Relaxed structures from a DFT study of an adlayer of CN on Ru(0001)

They can include metastable forms and reference structures, such as a clean host or a free molecule. Learned potentials proposed many of the starting structures, and made any amorphous part.

A slab (C5N5Ru64), relaxed in rev-vdW-DF2 with the first 32 atoms held:
74
Lattice="10.8425 0 0 -5.4212 9.3898 0 0 0 22.5" pbc="T T F"
Ru 0 1.565 6
Ru 2.711 1.565 6
Ru 5.421 1.565 6
Ru 8.132 1.565 6
Ru -1.355 3.912 6
Ru 1.355 3.912 6
Ru 4.066 3.912 6
Ru 6.777 3.912 6
Ru -2.711 6.26 6
Ru 0 6.26 6
Ru 2.711 6.26 6
Ru 5.421 6.26 6
Ru -4.066 8.607 6
Ru -1.355 8.607 6
Ru 1.355 8.607 6
Ru 4.066 8.607 6
Ru 1.355 0.783 8.138
Ru 4.066 0.783 8.138
Ru 6.777 0.783 8.138
Ru 9.487 0.783 8.138
Ru 0 3.13 8.138
Ru 2.711 3.13 8.138
Ru 5.421 3.13 8.138
Ru 8.132 3.13 8.138
Ru -1.355 5.477 8.138
Ru 1.355 5.477 8.138
Ru 4.066 5.477 8.138
Ru 6.777 5.477 8.138
Ru -2.711 7.825 8.138
Ru 0 7.825 8.138
Ru 2.711 7.825 8.138
Ru 5.421 7.825 8.138
Ru 5.419 1.565 10.235
Ru 5.444 6.264 10.242
Ru 0.011 1.572 10.268
Ru 2.712 1.556 10.265
Ru 8.12 1.557 10.28
Ru -1.346 3.914 10.26
Ru 1.352 3.903 10.268
Ru 4.082 3.91 10.274
Ru 6.774 3.899 10.297
Ru 2.72 6.248 10.269
Ru -2.697 6.256 10.263
Ru 0.007 6.269 10.265
Ru -4.062 8.61 10.254
Ru -1.331 8.605 10.278
Ru 1.361 8.603 10.289
Ru 4.069 8.59 10.26
Ru 9.51 0.731 12.319
Ru 4.057 0.781 12.331
Ru 2.658 3.132 12.345
Ru 5.42 3.136 12.348
Ru 1.353 5.459 12.336
Ru 4.094 5.469 12.346
Ru 6.765 5.462 12.314
Ru -2.677 7.79 12.347
Ru -0.038 7.779 12.335
Ru 2.76 7.805 12.343
Ru 5.431 7.777 12.338
Ru 1.357 0.792 12.357
Ru -0.018 3.096 12.357
Ru 8.153 3.136 12.354
Ru -1.343 5.514 12.365
Ru 6.785 0.747 12.536
C 5.489 1.513 13.791
C -1.36 4.199 13.832
C -4.024 8.822 13.796
C 8.024 0.028 13.86
C 2.964 4.885 13.854
N -4.038 7.653 14.206
N -1.35 3.053 14.283
N 1.965 4.345 14.308
N 4.545 2.061 14.353
N 3.54 8.851 14.392

A slab (C5N5Ru64), relaxed in rev-vdW-DF2 with the first 32 atoms held:
74
Lattice="10.8425 0 0 -5.4212 9.3898 0 0 0 22.5" pbc="T T F"
Ru 0 1.565 6
Ru 2.711 1.565 6
Ru 5.421 1.565 6
Ru 8.132 1.565 6
Ru -1.355 3.912 6
Ru 1.355 3.912 6
Ru 4.066 3.912 6
Ru 6.777 3.912 6
Ru -2.711 6.26 6
Ru 0 6.26 6
Ru 2.711 6.26 6
Ru 5.421 6.26 6
Ru -4.066 8.607 6
Ru -1.355 8.607 6
Ru 1.355 8.607 6
Ru 4.066 8.607 6
Ru 1.355 0.783 8.138
Ru 4.066 0.783 8.138
Ru 6.777 0.783 8.138
Ru 9.487 0.783 8.138
Ru 0 3.13 8.138
Ru 2.711 3.13 8.138
Ru 5.421 3.13 8.138
Ru 8.132 3.13 8.138
Ru -1.355 5.477 8.138
Ru 1.355 5.477 8.138
Ru 4.066 5.477 8.138
Ru 6.777 5.477 8.138
Ru -2.711 7.825 8.138
Ru 0 7.825 8.138
Ru 2.711 7.825 8.138
Ru 5.421 7.825 8.138
Ru 5.442 6.268 10.24
Ru 0.014 1.564 10.264
Ru 2.711 1.558 10.267
Ru 5.441 1.564 10.26
Ru 8.127 1.559 10.267
Ru -1.348 3.917 10.259
Ru 1.362 3.905 10.265
Ru 4.081 3.909 10.268
Ru 6.773 3.915 10.289
Ru -2.7 6.261 10.265
Ru 0 6.26 10.269
Ru 2.723 6.259 10.265
Ru -4.056 8.611 10.258
Ru -1.345 8.603 10.285
Ru 1.37 8.603 10.267
Ru 4.063 8.606 10.287
Ru 4.043 0.813 12.332
Ru 9.493 0.781 12.313
Ru -0.008 3.088 12.344
Ru 2.66 3.125 12.339
Ru 5.441 3.149 12.342
Ru 8.144 3.116 12.342
Ru 1.347 5.433 12.331
Ru 4.08 5.48 12.347
Ru 6.755 5.477 12.315
Ru 2.758 7.816 12.35
Ru 5.422 7.791 12.341
Ru 1.352 0.79 12.364
Ru -1.363 5.489 12.366
Ru -2.698 7.786 12.353
Ru -0.02 7.759 12.352
Ru 6.806 0.792 12.512
C 5.546 1.595 13.804
C -1.359 4.151 13.823
C 1.439 8.629 13.776
C -4.056 8.825 13.805
C 2.972 4.855 13.855
N -1.345 2.984 14.231
N -4.061 7.659 14.224
N 1.987 4.283 14.3
N 4.491 1.855 14.371
N 0.896 7.725 14.406

A slab (C5N5Ru64), relaxed in rev-vdW-DF2 with the first 32 atoms held:
74
Lattice="10.8425 0 0 -5.4212 9.3898 0 0 0 22.5" pbc="T T F"
Ru 0 1.565 6
Ru 2.711 1.565 6
Ru 5.421 1.565 6
Ru 8.132 1.565 6
Ru -1.355 3.912 6
Ru 1.355 3.912 6
Ru 4.066 3.912 6
Ru 6.777 3.912 6
Ru -2.711 6.26 6
Ru 0 6.26 6
Ru 2.711 6.26 6
Ru 5.421 6.26 6
Ru -4.066 8.607 6
Ru -1.355 8.607 6
Ru 1.355 8.607 6
Ru 4.066 8.607 6
Ru 1.355 0.783 8.138
Ru 4.066 0.783 8.138
Ru 6.777 0.783 8.138
Ru 9.487 0.783 8.138
Ru 0 3.13 8.138
Ru 2.711 3.13 8.138
Ru 5.421 3.13 8.138
Ru 8.132 3.13 8.138
Ru -1.355 5.477 8.138
Ru 1.355 5.477 8.138
Ru 4.066 5.477 8.138
Ru 6.777 5.477 8.138
Ru -2.711 7.825 8.138
Ru 0 7.825 8.138
Ru 2.711 7.825 8.138
Ru 5.421 7.825 8.138
Ru -2.708 6.248 10.226
Ru 0.01 1.562 10.264
Ru 2.713 1.555 10.277
Ru 5.438 1.568 10.264
Ru 8.132 1.563 10.277
Ru -1.357 3.931 10.3
Ru 1.361 3.908 10.272
Ru 4.073 3.908 10.253
Ru 6.779 3.915 10.251
Ru -0.012 6.239 10.296
Ru 2.728 6.26 10.264
Ru 5.426 6.26 10.257
Ru -4.059 8.612 10.273
Ru -1.346 8.594 10.278
Ru 1.377 8.6 10.258
Ru 4.078 8.587 10.275
Ru 1.365 0.772 12.319
Ru 4.064 0.767 12.31
Ru 6.747 0.767 12.344
Ru 9.549 0.767 12.328
Ru 0.025 3.069 12.345
Ru 2.727 3.083 12.338
Ru 5.438 3.11 12.339
Ru 1.387 5.449 12.337
Ru 6.769 5.469 12.314
Ru 5.43 7.805 12.335
Ru -2.727 7.869 12.325
Ru 0.02 7.864 12.339
Ru 8.103 3.087 12.383
Ru 4.08 5.506 12.358
Ru 2.766 7.796 12.372
Ru -1.318 5.474 12.584
C -2.705 6.251 13.75
C 9.233 2.395 13.85
C 4.086 4.149 13.799
C 1.611 8.491 13.818
C 0.015 5.25 14.018
N 4.05 2.993 14.234
N -3.683 6.858 14.218
N -0.597 1.844 14.276
N 0.602 9.056 14.255
N 1.01 5.21 14.686

A slab (C7N7Ru64), relaxed in rev-vdW-DF2 with the first 32 atoms held:
78
Lattice="10.8425 0 0 -5.4212 9.3898 0 0 0 22.5" pbc="T T F"
Ru 0 1.565 6
Ru 2.711 1.565 6
Ru 5.421 1.565 6
Ru 8.132 1.565 6
Ru -1.355 3.912 6
Ru 1.355 3.912 6
Ru 4.066 3.912 6
Ru 6.777 3.912 6
Ru -2.711 6.26 6
Ru 0 6.26 6
Ru 2.711 6.26 6
Ru 5.421 6.26 6
Ru -4.066 8.607 6
Ru -1.355 8.607 6
Ru 1.355 8.607 6
Ru 4.066 8.607 6
Ru 1.355 0.783 8.138
Ru 4.066 0.783 8.138
Ru 6.777 0.783 8.138
Ru 9.487 0.783 8.138
Ru 0 3.13 8.138
Ru 2.711 3.13 8.138
Ru 5.421 3.13 8.138
Ru 8.132 3.13 8.138
Ru -1.355 5.477 8.138
Ru 1.355 5.477 8.138
Ru 4.066 5.477 8.138
Ru 6.777 5.477 8.138
Ru -2.711 7.825 8.138
Ru 0 7.825 8.138
Ru 2.711 7.825 8.138
Ru 5.421 7.825 8.138
Ru 8.145 1.571 10.232
Ru 4.068 3.905 10.226
Ru -2.732 6.253 10.217
Ru 5.44 1.547 10.286
Ru 0.001 1.568 10.261
Ru 2.709 1.566 10.266
Ru -1.353 3.93 10.271
Ru 1.373 3.922 10.268
Ru 6.769 3.911 10.281
Ru -0.012 6.261 10.278
Ru 2.73 6.266 10.278
Ru 5.415 6.255 10.29
Ru -4.047 8.602 10.28
Ru -1.359 8.587 10.285
Ru 1.348 8.619 10.279
Ru 4.06 8.627 10.268
Ru 1.357 0.821 12.317
Ru 4.054 0.783 12.324
Ru 9.512 0.812 12.333
Ru 0.053 3.15 12.322
Ru 2.716 3.122 12.324
Ru 5.417 3.119 12.321
Ru 8.12 3.135 12.32
Ru 6.765 5.445 12.335
Ru 1.364 5.461 12.328
Ru 0.001 7.824 12.349
Ru 2.737 7.859 12.327
Ru 5.376 7.891 12.327
Ru -1.348 5.47 12.426
Ru 6.743 0.766 12.542
Ru 4.061 5.505 12.522
Ru -2.725 7.864 12.465
C 8.042 1.563 13.785
C 4.097 4.001 13.792
C -2.758 6.26 13.776
C -0.147 4.822 13.853
C 4.061 6.923 13.867
C -3.105 9.116 13.955
C 0.484 9.144 14.009
N 9.008 2.081 14.334
N 4.175 2.898 14.322
N 0.84 4.339 14.375
N 4.079 8.017 14.401
N 7.262 5.675 14.478
N 1.848 0.62 14.608
N 0.028 8.265 14.686

A slab (C7N7Ru64), relaxed in rev-vdW-DF2 with the first 32 atoms held:
78
Lattice="10.8425 0 0 -5.4212 9.3898 0 0 0 22.5" pbc="T T F"
Ru 0 1.565 6
Ru 2.711 1.565 6
Ru 5.421 1.565 6
Ru 8.132 1.565 6
Ru -1.355 3.912 6
Ru 1.355 3.912 6
Ru 4.066 3.912 6
Ru 6.777 3.912 6
Ru -2.711 6.26 6
Ru 0 6.26 6
Ru 2.711 6.26 6
Ru 5.421 6.26 6
Ru -4.066 8.607 6
Ru -1.355 8.607 6
Ru 1.355 8.607 6
Ru 4.066 8.607 6
Ru 1.355 0.783 8.138
Ru 4.066 0.783 8.138
Ru 6.777 0.783 8.138
Ru 9.487 0.783 8.138
Ru 0 3.13 8.138
Ru 2.711 3.13 8.138
Ru 5.421 3.13 8.138
Ru 8.132 3.13 8.138
Ru -1.355 5.477 8.138
Ru 1.355 5.477 8.138
Ru 4.066 5.477 8.138
Ru 6.777 5.477 8.138
Ru -2.711 7.825 8.138
Ru 0 7.825 8.138
Ru 2.711 7.825 8.138
Ru 5.421 7.825 8.138
Ru -0.002 1.565 10.226
Ru 5.427 1.562 10.25
Ru 4.064 3.91 10.236
Ru -1.343 8.618 10.234
Ru 1.353 8.601 10.236
Ru 2.698 1.562 10.277
Ru 8.137 1.577 10.28
Ru -1.336 3.918 10.284
Ru 1.354 3.916 10.293
Ru 6.773 3.919 10.278
Ru -2.721 6.271 10.283
Ru -0.012 6.281 10.268
Ru 2.731 6.258 10.278
Ru 5.408 6.252 10.293
Ru -4.053 8.593 10.285
Ru 4.062 8.613 10.267
Ru 1.342 0.786 12.317
Ru 4.062 0.805 12.319
Ru 6.795 0.815 12.34
Ru 9.491 0.783 12.322
Ru 2.724 3.1 12.332
Ru 5.407 3.135 12.313
Ru 8.11 3.171 12.339
Ru -1.332 5.523 12.334
Ru 1.306 5.551 12.329
Ru 5.405 7.842 12.332
Ru 0.025 7.871 12.332
Ru 2.703 7.881 12.315
Ru 6.761 5.473 12.352
Ru 0.008 3.167 12.521
Ru 4.043 5.531 12.534
Ru -2.75 7.822 12.513
C 0.017 1.657 13.787
C 4.064 4.009 13.793
C -1.463 8.59 13.787
C -0.004 4.581 13.867
C 7.282 1.885 13.962
C 3.571 6.789 13.981
C -3.672 6.876 13.978
N 0.08 0.551 14.316
N 3.845 2.956 14.379
N -0.02 5.669 14.409
N -0.49 9.036 14.377
N 7.729 2.805 14.592
N 3.102 7.678 14.638
N 6.667 6.055 14.691

A slab (C7N7Ru64), relaxed in rev-vdW-DF2 with the first 32 atoms held:
78
Lattice="10.8425 0 0 -5.4212 9.3898 0 0 0 22.5" pbc="T T F"
Ru 0 1.565 6
Ru 2.711 1.565 6
Ru 5.421 1.565 6
Ru 8.132 1.565 6
Ru -1.355 3.912 6
Ru 1.355 3.912 6
Ru 4.066 3.912 6
Ru 6.777 3.912 6
Ru -2.711 6.26 6
Ru 0 6.26 6
Ru 2.711 6.26 6
Ru 5.421 6.26 6
Ru -4.066 8.607 6
Ru -1.355 8.607 6
Ru 1.355 8.607 6
Ru 4.066 8.607 6
Ru 1.355 0.783 8.138
Ru 4.066 0.783 8.138
Ru 6.777 0.783 8.138
Ru 9.487 0.783 8.138
Ru 0 3.13 8.138
Ru 2.711 3.13 8.138
Ru 5.421 3.13 8.138
Ru 8.132 3.13 8.138
Ru -1.355 5.477 8.138
Ru 1.355 5.477 8.138
Ru 4.066 5.477 8.138
Ru 6.777 5.477 8.138
Ru -2.711 7.825 8.138
Ru 0 7.825 8.138
Ru 2.711 7.825 8.138
Ru 5.421 7.825 8.138
Ru 5.434 1.572 10.233
Ru 1.358 3.905 10.226
Ru 5.4 6.253 10.218
Ru 2.73 1.546 10.287
Ru -0.001 1.566 10.265
Ru 8.133 1.568 10.261
Ru -1.337 3.922 10.268
Ru 4.059 3.911 10.281
Ru 6.779 3.93 10.271
Ru -2.723 6.26 10.279
Ru 0.019 6.266 10.278
Ru 2.705 6.256 10.29
Ru -4.07 8.587 10.284
Ru -1.363 8.619 10.278
Ru 1.349 8.627 10.268
Ru 4.085 8.602 10.279
Ru 1.343 0.783 12.323
Ru 6.801 0.813 12.332
Ru 9.488 0.822 12.316
Ru 0.006 3.121 12.324
Ru 2.707 3.12 12.322
Ru 5.409 3.135 12.32
Ru 8.185 3.15 12.322
Ru 4.055 5.445 12.334
Ru -1.347 5.461 12.329
Ru -2.71 7.823 12.348
Ru 0.026 7.859 12.326
Ru 2.666 7.891 12.327
Ru 6.784 5.471 12.424
Ru 4.032 0.765 12.544
Ru 1.35 5.506 12.521
Ru 5.407 7.865 12.467
C 5.332 1.565 13.785
C 1.385 4.002 13.79
C 5.372 6.263 13.777
C 7.985 4.821 13.853
C 1.353 6.924 13.866
C -2.215 9.134 14.011
C 5.024 9.117 13.956
N 6.299 2.082 14.335
N 1.463 2.899 14.321
N -1.873 4.333 14.373
N 1.372 8.015 14.403
N 4.552 5.672 14.478
N 9.976 0.623 14.607
N -2.668 8.25 14.683

A slab (C7N7Ru64), relaxed in rev-vdW-DF2 with the first 32 atoms held:
78
Lattice="10.8425 0 0 -5.4212 9.3898 0 0 0 22.5" pbc="T T F"
Ru 0 1.565 6
Ru 2.711 1.565 6
Ru 5.421 1.565 6
Ru 8.132 1.565 6
Ru -1.355 3.912 6
Ru 1.355 3.912 6
Ru 4.066 3.912 6
Ru 6.777 3.912 6
Ru -2.711 6.26 6
Ru 0 6.26 6
Ru 2.711 6.26 6
Ru 5.421 6.26 6
Ru -4.066 8.607 6
Ru -1.355 8.607 6
Ru 1.355 8.607 6
Ru 4.066 8.607 6
Ru 1.355 0.783 8.138
Ru 4.066 0.783 8.138
Ru 6.777 0.783 8.138
Ru 9.487 0.783 8.138
Ru 0 3.13 8.138
Ru 2.711 3.13 8.138
Ru 5.421 3.13 8.138
Ru 8.132 3.13 8.138
Ru -1.355 5.477 8.138
Ru 1.355 5.477 8.138
Ru 4.066 5.477 8.138
Ru 6.777 5.477 8.138
Ru -2.711 7.825 8.138
Ru 0 7.825 8.138
Ru 2.711 7.825 8.138
Ru 5.421 7.825 8.138
Ru 2.708 1.569 10.24
Ru -1.352 3.899 10.234
Ru 2.71 6.258 10.231
Ru 0.021 1.548 10.287
Ru 5.416 1.563 10.263
Ru 8.132 1.561 10.261
Ru 1.355 3.915 10.281
Ru 4.08 3.938 10.295
Ru 6.796 3.917 10.267
Ru 5.415 6.24 10.276
Ru -2.687 6.264 10.282
Ru -0.013 6.256 10.272
Ru -4.074 8.608 10.254
Ru -1.379 8.619 10.265
Ru 1.357 8.609 10.27
Ru 4.064 8.596 10.273
Ru 9.445 0.733 12.338
Ru 4.061 0.789 12.345
Ru 6.789 0.8 12.325
Ru 5.467 3.118 12.326
Ru 8.142 3.107 12.316
Ru -0.011 3.153 12.321
Ru 2.688 3.159 12.326
Ru 1.345 5.486 12.32
Ru 6.786 5.469 12.33
Ru 2.684 7.845 12.332
Ru 5.389 7.839 12.325
Ru -2.694 7.883 12.338
Ru -0.032 7.864 12.323
Ru -1.353 5.525 12.508
Ru 1.366 0.815 12.573
Ru 4.107 5.46 12.554
C 5.238 1.403 13.83
C -1.354 4.032 13.793
C 2.754 6.196 13.773
C -1.484 6.904 13.899
C -5.283 9.383 13.857
C 2.016 1.995 14.02
C 5.427 5.285 14.01
N 6.241 1.903 14.32
N -1.369 2.936 14.336
N 1.787 6.744 14.299
N 4.61 8.85 14.4
N -1.716 7.885 14.56
N 2.394 2.922 14.678
N 6.436 5.354 14.656

A slab (C8N8Ru64), relaxed in rev-vdW-DF2 with the first 32 atoms held:
80
Lattice="10.8425 0 0 -5.4212 9.3898 0 0 0 22.5" pbc="T T F"
Ru 0 1.565 6
Ru 2.711 1.565 6
Ru 5.421 1.565 6
Ru 8.132 1.565 6
Ru -1.355 3.912 6
Ru 1.355 3.912 6
Ru 4.066 3.912 6
Ru 6.777 3.912 6
Ru -2.711 6.26 6
Ru 0 6.26 6
Ru 2.711 6.26 6
Ru 5.421 6.26 6
Ru -4.066 8.607 6
Ru -1.355 8.607 6
Ru 1.355 8.607 6
Ru 4.066 8.607 6
Ru 1.355 0.783 8.138
Ru 4.066 0.783 8.138
Ru 6.777 0.783 8.138
Ru 9.487 0.783 8.138
Ru 0 3.13 8.138
Ru 2.711 3.13 8.138
Ru 5.421 3.13 8.138
Ru 8.132 3.13 8.138
Ru -1.355 5.477 8.138
Ru 1.355 5.477 8.138
Ru 4.066 5.477 8.138
Ru 6.777 5.477 8.138
Ru -2.711 7.825 8.138
Ru 0 7.825 8.138
Ru 2.711 7.825 8.138
Ru 5.421 7.825 8.138
Ru 2.705 1.563 10.236
Ru 8.127 1.563 10.236
Ru -2.697 6.26 10.234
Ru 2.724 6.26 10.234
Ru -0.004 1.539 10.28
Ru 5.418 1.539 10.28
Ru -1.372 3.896 10.282
Ru 1.359 3.915 10.269
Ru 4.049 3.896 10.282
Ru 6.78 3.915 10.269
Ru 0.01 6.231 10.28
Ru 5.431 6.231 10.28
Ru -4.045 8.592 10.279
Ru -1.353 8.611 10.271
Ru 1.377 8.593 10.279
Ru 4.068 8.611 10.271
Ru 1.373 0.748 12.335
Ru 6.794 0.748 12.335
Ru -0.04 3.13 12.32
Ru 2.685 3.117 12.329
Ru 5.382 3.129 12.32
Ru 8.106 3.117 12.329
Ru -1.377 5.441 12.34
Ru 4.044 5.441 12.34
Ru -2.689 7.811 12.332
Ru 0.04 7.822 12.319
Ru 2.732 7.811 12.332
Ru 5.462 7.822 12.319
Ru 4.103 0.76 12.492
Ru 9.524 0.76 12.492
Ru 1.318 5.452 12.489
Ru 6.739 5.452 12.489
C 2.865 1.546 13.817
C 8.286 1.546 13.817
C -2.863 6.239 13.816
C 2.558 6.239 13.816
C 0.197 4.668 13.909
C 5.618 4.668 13.908
C -0.209 9.345 13.91
C 5.213 9.345 13.91
N 2.219 2.34 14.471
N 7.64 2.34 14.471
N -2.262 7.063 14.477
N 3.16 7.063 14.477
N -0.458 3.913 14.579
N 4.964 3.913 14.579
N 0.431 8.577 14.578
N 5.853 8.577 14.578

A slab (C8N8Ru64), relaxed in rev-vdW-DF2 with the first 32 atoms held:
80
Lattice="10.8425 0 0 -5.4212 9.3898 0 0 0 22.5" pbc="T T F"
Ru 0 1.565 6
Ru 2.711 1.565 6
Ru 5.421 1.565 6
Ru 8.132 1.565 6
Ru -1.355 3.912 6
Ru 1.355 3.912 6
Ru 4.066 3.912 6
Ru 6.777 3.912 6
Ru -2.711 6.26 6
Ru 0 6.26 6
Ru 2.711 6.26 6
Ru 5.421 6.26 6
Ru -4.066 8.607 6
Ru -1.355 8.607 6
Ru 1.355 8.607 6
Ru 4.066 8.607 6
Ru 1.355 0.783 8.138
Ru 4.066 0.783 8.138
Ru 6.777 0.783 8.138
Ru 9.487 0.783 8.138
Ru 0 3.13 8.138
Ru 2.711 3.13 8.138
Ru 5.421 3.13 8.138
Ru 8.132 3.13 8.138
Ru -1.355 5.477 8.138
Ru 1.355 5.477 8.138
Ru 4.066 5.477 8.138
Ru 6.777 5.477 8.138
Ru -2.711 7.825 8.138
Ru 0 7.825 8.138
Ru 2.711 7.825 8.138
Ru 5.421 7.825 8.138
Ru 2.707 1.568 10.243
Ru 5.429 6.212 10.248
Ru -2.699 6.265 10.236
Ru 2.726 6.261 10.232
Ru -0.002 1.545 10.269
Ru 5.412 1.54 10.283
Ru 8.134 1.552 10.265
Ru -1.378 3.901 10.279
Ru 1.355 3.919 10.269
Ru 4.044 3.899 10.279
Ru 6.787 3.908 10.269
Ru 0.005 6.232 10.28
Ru -4.045 8.599 10.277
Ru -1.359 8.613 10.271
Ru 1.372 8.59 10.278
Ru 4.064 8.608 10.27
Ru 6.776 0.739 12.341
Ru -0.047 3.14 12.317
Ru 2.687 3.136 12.329
Ru 5.382 3.14 12.321
Ru 8.106 3.128 12.34
Ru 4.052 5.455 12.336
Ru -2.7 7.827 12.34
Ru 0.026 7.827 12.319
Ru 2.727 7.817 12.335
Ru 5.433 7.803 12.296
Ru 1.329 0.785 12.353
Ru -1.385 5.447 12.351
Ru 4.099 0.769 12.49
Ru 9.541 0.767 12.489
Ru 1.326 5.466 12.478
Ru 6.742 5.465 12.472
C 8.211 1.517 13.778
C 2.886 1.624 13.825
C 2.566 6.247 13.822
C -2.872 6.281 13.821
C 0.194 4.702 13.891
C 5.645 4.672 13.911
C 5.477 8.955 13.886
C -0.247 9.327 13.922
N 0.037 0.684 14.374
N 7.693 2.371 14.475
N 2.473 2.539 14.509
N -0.51 3.971 14.54
N 3.126 7.064 14.521
N -2.468 7.183 14.527
N 5.074 3.89 14.62
N 0.353 8.528 14.591

A slab (C8N8Ru64), relaxed in rev-vdW-DF2 with the first 32 atoms held:
80
Lattice="10.8425 0 0 -5.4212 9.3898 0 0 0 22.5" pbc="T T F"
Ru 0 1.565 6
Ru 2.711 1.565 6
Ru 5.421 1.565 6
Ru 8.132 1.565 6
Ru -1.355 3.912 6
Ru 1.355 3.912 6
Ru 4.066 3.912 6
Ru 6.777 3.912 6
Ru -2.711 6.26 6
Ru 0 6.26 6
Ru 2.711 6.26 6
Ru 5.421 6.26 6
Ru -4.066 8.607 6
Ru -1.355 8.607 6
Ru 1.355 8.607 6
Ru 4.066 8.607 6
Ru 1.355 0.783 8.138
Ru 4.066 0.783 8.138
Ru 6.777 0.783 8.138
Ru 9.487 0.783 8.138
Ru 0 3.13 8.138
Ru 2.711 3.13 8.138
Ru 5.421 3.13 8.138
Ru 8.132 3.13 8.138
Ru -1.355 5.477 8.138
Ru 1.355 5.477 8.138
Ru 4.066 5.477 8.138
Ru 6.777 5.477 8.138
Ru -2.711 7.825 8.138
Ru 0 7.825 8.138
Ru 2.711 7.825 8.138
Ru 5.421 7.825 8.138
Ru 5.429 1.517 10.248
Ru 2.726 1.566 10.232
Ru 8.144 1.57 10.236
Ru -2.714 6.263 10.243
Ru 0.005 1.537 10.28
Ru -1.359 3.918 10.271
Ru 1.372 3.895 10.278
Ru 4.064 3.913 10.27
Ru 6.798 3.904 10.277
Ru -0.009 6.235 10.283
Ru 2.712 6.247 10.265
Ru 5.419 6.24 10.268
Ru -4.066 8.614 10.269
Ru -1.377 8.594 10.28
Ru 1.366 8.603 10.269
Ru 4.043 8.596 10.279
Ru 4.052 0.761 12.336
Ru 0.026 3.132 12.319
Ru 2.727 3.123 12.335
Ru 5.432 3.108 12.296
Ru 8.143 3.132 12.34
Ru 1.354 5.434 12.342
Ru -2.734 7.831 12.329
Ru -0.039 7.835 12.321
Ru 2.684 7.822 12.34
Ru 5.374 7.835 12.317
Ru 9.457 0.752 12.351
Ru 6.75 5.48 12.353
Ru 1.326 0.771 12.478
Ru 6.742 0.77 12.472
Ru -1.322 5.464 12.49
Ru 4.12 5.462 12.488
C 2.566 1.552 13.821
C 7.97 1.587 13.82
C 2.789 6.21 13.778
C -2.537 6.318 13.824
C 0.194 0.007 13.891
C 5.476 4.261 13.886
C -0.247 4.633 13.921
C 0.225 9.367 13.911
N 5.458 5.378 14.374
N 3.126 2.37 14.521
N 8.375 2.489 14.526
N 2.274 7.066 14.475
N -2.948 7.233 14.508
N 4.91 8.668 14.541
N 0.353 3.834 14.591
N -0.346 8.582 14.618

A slab (C9N9Ru64), relaxed in rev-vdW-DF2 with the first 32 atoms held:
82
Lattice="10.8425 0 0 -5.4212 9.3898 0 0 0 22.5" pbc="T T F"
Ru 0 1.565 6
Ru 2.711 1.565 6
Ru 5.421 1.565 6
Ru 8.132 1.565 6
Ru -1.355 3.912 6
Ru 1.355 3.912 6
Ru 4.066 3.912 6
Ru 6.777 3.912 6
Ru -2.711 6.26 6
Ru 0 6.26 6
Ru 2.711 6.26 6
Ru 5.421 6.26 6
Ru -4.066 8.607 6
Ru -1.355 8.607 6
Ru 1.355 8.607 6
Ru 4.066 8.607 6
Ru 1.355 0.783 8.138
Ru 4.066 0.783 8.138
Ru 6.777 0.783 8.138
Ru 9.487 0.783 8.138
Ru 0 3.13 8.138
Ru 2.711 3.13 8.138
Ru 5.421 3.13 8.138
Ru 8.132 3.13 8.138
Ru -1.355 5.477 8.138
Ru 1.355 5.477 8.138
Ru 4.066 5.477 8.138
Ru 6.777 5.477 8.138
Ru -2.711 7.825 8.138
Ru 0 7.825 8.138
Ru 2.711 7.825 8.138
Ru 5.421 7.825 8.138
Ru 1.362 3.905 10.243
Ru 4.075 3.918 10.248
Ru 5.401 6.242 10.203
Ru -1.356 8.59 10.236
Ru 5.418 1.547 10.262
Ru 0.001 1.585 10.3
Ru 2.721 1.555 10.274
Ru 8.139 1.565 10.266
Ru -1.347 3.916 10.26
Ru 6.781 3.934 10.259
Ru -2.709 6.257 10.29
Ru 0.003 6.259 10.288
Ru 2.709 6.252 10.269
Ru -4.071 8.591 10.274
Ru 1.338 8.615 10.26
Ru 4.086 8.606 10.27
Ru 1.364 0.755 12.336
Ru 9.474 0.761 12.344
Ru 2.735 3.117 12.308
Ru 5.431 3.145 12.298
Ru 8.111 3.101 12.302
Ru 1.392 5.436 12.331
Ru 4.03 5.451 12.315
Ru -2.741 7.836 12.332
Ru 2.742 7.825 12.306
Ru 4.076 0.809 12.436
Ru 6.782 0.809 12.352
Ru -1.351 5.457 12.424
Ru 6.8 5.457 12.425
Ru 5.412 7.846 12.384
Ru 0.027 3.099 12.526
Ru -0.002 7.829 12.638
C 5.379 6.232 13.751
C -1.47 8.578 13.838
C 1.436 8.56 13.83
C 5.009 1.774 13.919
C -1.306 2.58 13.876
C 0.159 6.232 13.858
C 1.374 2.919 13.966
C -2.901 5.248 14.041
C 5.504 9.1 13.959
N 8.579 2.18 14.487
N 4.501 5.775 14.471
N -2.446 8.322 14.526
N 2.444 8.517 14.505
N 5.592 2.604 14.564
N 2.371 2.834 14.624
N 0.898 5.589 14.574
N 0.286 0.286 14.976
N -2.226 5.258 15.017
